Relaxed structures from a DFT study of the aqueous equilibrium [Ni(NH3)3(H2O)3]²⁺ + NH3 ⇌ [Ni(NH3)4(H2O)2]²⁺ + H2O

They can include metastable forms and fragments. Learned potentials proposed many of the starting structures.

A dissolved species (16 H, 4 N, 1 Ni and 2 O atoms, charge +2, triplet), relaxed in B3LYP-D4 in a continuum of water:
23
pbc="F F F"
Ni -0.049 0.005 -0.065
N -1.719 -1.286 -0.09
H -2.535 -0.825 -0.5
H -1.561 -2.138 -0.635
H -1.993 -1.588 0.848
N 1.61 1.308 -0.224
H 2.378 0.917 -0.777
H 2.003 1.533 0.693
H 1.363 2.199 -0.662
N -0.914 1.164 1.47
H -0.266 1.846 1.873
H -1.724 1.693 1.137
H -1.243 0.584 2.245
N 1.003 -1.24 1.272
H 0.387 -1.848 1.817
H 1.66 -1.852 0.782
H 1.554 -0.703 1.947
O 0.695 -1.1 -1.816
O -1.119 1.221 -1.556
H -0.907 2.167 -1.524
H 1.621 -0.932 -2.052
H -0.878 0.943 -2.455
H 0.636 -2.065 -1.728

A dissolved species (14 H, 4 N, 1 Ni and 1 O atoms, charge +2, triplet), relaxed in B3LYP-D4 in a continuum of water:
20
pbc="F F F"
Ni -0.093 -0.247 0.065
N 1.909 -0.547 0.582
H 2.067 -1.489 0.951
H 2.229 0.105 1.302
H 2.541 -0.437 -0.216
N 0.07 1.706 -0.562
H -0.821 2.065 -0.914
H 0.752 1.813 -1.317
H 0.364 2.332 0.193
N -0.579 0.136 2.053
H -1.482 0.602 2.169
H 0.118 0.734 2.504
H -0.623 -0.725 2.607
N 0.213 -1.157 -1.781
H -0.523 -0.954 -2.463
H 0.26 -2.177 -1.7
H 1.095 -0.86 -2.207
O -2.195 -0.51 -0.284
H -2.499 -0.444 -1.204
H -2.803 0.052 0.223

A dissolved species (16 H, 4 N, 1 Ni and 2 O atoms, charge +2, triplet), relaxed in B3LYP-D4 in a continuum of water:
23
pbc="F F F"
Ni 0.022 -0.019 -0.028
N 0.63 1.481 1.331
H 1.302 2.137 0.925
H -0.163 2.041 1.652
H 1.071 1.096 2.17
N -0.415 -1.546 -1.419
H 0.046 -1.411 -2.323
H -1.417 -1.61 -1.613
H -0.124 -2.465 -1.077
N -1.664 -0.508 1.141
H -1.843 -1.515 1.149
H -1.563 -0.223 2.119
H -2.519 -0.064 0.797
N -0.994 1.408 -1.203
H -1.756 0.998 -1.749
H -1.406 2.16 -0.646
H -0.361 1.852 -1.873
O 1.155 -1.522 1.111
O 1.879 0.35 -1.155
H 2.088 -1.537 0.842
H 1.177 -1.356 2.067
H 2.239 -0.435 -1.597
H 2.614 0.688 -0.62

A dissolved species (16 H, 4 N, 1 Ni and 2 O atoms, charge +2, triplet), relaxed in B3LYP-D4 in a continuum of water:
23
pbc="F F F"
Ni -0.029 -0.001 -0.025
N 0.988 -1.333 1.274
H 0.483 -1.446 2.157
H 1.931 -1.021 1.517
H 1.085 -2.27 0.874
N 1.167 1.617 0.643
H 1.557 1.475 1.578
H 0.646 2.498 0.677
H 1.961 1.773 0.018
N -1.004 1.291 -1.394
H -1.846 1.69 -0.973
H -1.304 0.812 -2.247
H -0.424 2.079 -1.692
N -1.291 -1.586 -0.651
H -1.426 -2.305 0.065
H -2.225 -1.269 -0.923
H -0.894 -2.06 -1.466
O 1.406 -0.52 -1.587
O -1.493 0.505 1.512
H 1.543 0.182 -2.244
H -1.099 0.854 2.328
H 2.294 -0.712 -1.245
H -2.026 -0.253 1.803

A dissolved species (12 H, 4 N and 1 Ni atoms, charge +2, singlet), relaxed in B3LYP-D4 in a continuum of water:
17
pbc="F F F"
Ni -0.002 0 0
N 0.183 1.877 0.434
H -0.243 2.083 1.344
H 1.173 2.136 0.508
H -0.238 2.524 -0.239
N -0.973 0.463 -1.608
H -0.41 1.071 -2.213
H -1.826 0.986 -1.379
H -1.264 -0.332 -2.184
N 0.973 -0.463 1.607
H 0.404 -1.055 2.221
H 1.28 0.333 2.173
H 1.816 -1.002 1.378
N -0.185 -1.877 -0.432
H -1.172 -2.133 -0.542
H 0.274 -2.087 -1.326
H 0.209 -2.523 0.257

A dissolved species (12 H, 4 N and 1 Ni atoms, charge +2, singlet), relaxed in B3LYP-D4 in a continuum of water:
17
pbc="F F F"
Ni -0.026 -0.028 0.005
N 0.001 -1.686 0.996
H 0.797 -2.265 0.705
H -0.833 -2.271 0.902
H 0.12 -1.509 1.999
N -1.751 -0.428 -0.768
H -1.684 -0.476 -1.791
H -2.178 -1.307 -0.464
H -2.428 0.314 -0.555
N 1.709 0.426 0.743
H 1.655 1.288 1.298
H 2.393 0.6 -0.002
H 2.121 -0.287 1.352
N 0.008 1.651 -0.965
H -0.812 1.832 -1.55
H 0.085 2.445 -0.319
H 0.824 1.699 -1.585

A dissolved species (12 H, 4 N and 1 Ni atoms, charge +2, singlet), relaxed in B3LYP-D4 in a continuum of water:
17
pbc="F F F"
Ni 0 0 0.003
N -0.271 1.882 0.366
H -0.857 2.312 -0.358
H -0.764 2.011 1.256
H 0.584 2.443 0.42
N 0.27 -1.881 -0.367
H 0.78 -2.332 0.401
H -0.586 -2.424 -0.508
H 0.84 -2.009 -1.211
N -1.916 -0.263 -0.062
H -2.203 -0.589 -0.992
H -2.211 -0.985 0.605
H -2.478 0.568 0.141
N 1.917 0.263 0.066
H 2.476 -0.587 -0.054
H 2.216 0.915 -0.668
H 2.203 0.677 0.96

A dissolved species (12 H, 4 N and 1 Ni atoms, charge +2, singlet), relaxed in B3LYP-D4 in a continuum of water:
17
pbc="F F F"
Ni 0.002 -0.001 -0.001
N 1.514 1.137 -0.407
H 2.331 0.565 -0.652
H 1.795 1.724 0.385
H 1.354 1.772 -1.194
N -1.531 -1.107 0.416
H -1.79 -1.101 1.407
H -1.338 -2.085 0.17
H -2.372 -0.835 -0.103
N 0.618 -0.166 1.826
H 0.433 -1.091 2.227
H 0.135 0.515 2.424
H 1.621 0.003 1.942
N -0.599 0.137 -1.836
H 0.172 0.216 -2.507
H -1.167 -0.658 -2.143
H -1.179 0.976 -1.955

A dissolved species with 12 outer waters (40 H, 4 N, 1 Ni and 14 O atoms, charge +2, triplet), relaxed in B3LYP-D4 in a continuum of water:
59
pbc="F F F"
Ni 0.552 0.761 0.114
N -1.389 -0.071 0.112
H -2.083 0.561 0.514
H -1.704 -0.275 -0.838
H -1.438 -0.95 0.637
N 2.522 1.506 -0.154
H 3.226 0.792 0.042
H 2.726 2.313 0.441
H 2.678 1.809 -1.118
N 0.018 2.199 1.573
H 0.732 2.927 1.689
H -0.847 2.676 1.309
H -0.145 1.785 2.493
N 1.248 -0.6 1.582
H 0.498 -0.949 2.181
H 1.697 -1.422 1.174
H 1.939 -0.165 2.198
O 1.021 -0.675 -1.482
O -0.133 2.208 -1.382
H 0.401 3.035 -1.419
H 1.978 -0.913 -1.41
H -0.088 1.795 -2.28
H 0.549 -1.528 -1.316
O -0.183 0.63 -3.61
H -1.144 0.458 -3.475
H 0.277 0.021 -2.99
O -0.108 -3.08 -0.877
H -0.658 -3.038 -0.047
H -0.593 -3.634 -1.506
O 3.571 -1.498 -0.928
H 3.242 -2.323 -0.499
H 4.14 -1.797 -1.653
O 2.259 4.292 1.275
H 1.956 4.516 0.368
H 2.59 5.123 1.647
O -1.305 -2.838 1.513
H -2.072 -3.426 1.699
H -0.554 -3.188 2.048
O 1.311 4.565 -1.34
H 0.747 5.334 -1.523
H 2.024 4.62 -1.997
O -3.477 -4.502 2.016
H -4.173 -4.072 2.538
H -3.927 -4.791 1.206
O 2.302 -3.658 0.264
H 1.454 -3.578 -0.241
H 2.67 -4.522 0.024
O -2.876 2.569 -1.353
H -3.203 2.387 -0.445
H -1.894 2.527 -1.283
O 0.992 -3.82 2.733
H 1.552 -3.763 1.924
H 1.387 -3.192 3.355
O -2.924 0.449 -3.107
H -3.001 1.172 -2.434
H -3.23 -0.352 -2.655
O -3.796 2.107 1.266
H -3.121 2.236 1.951
H -4.193 1.247 1.474
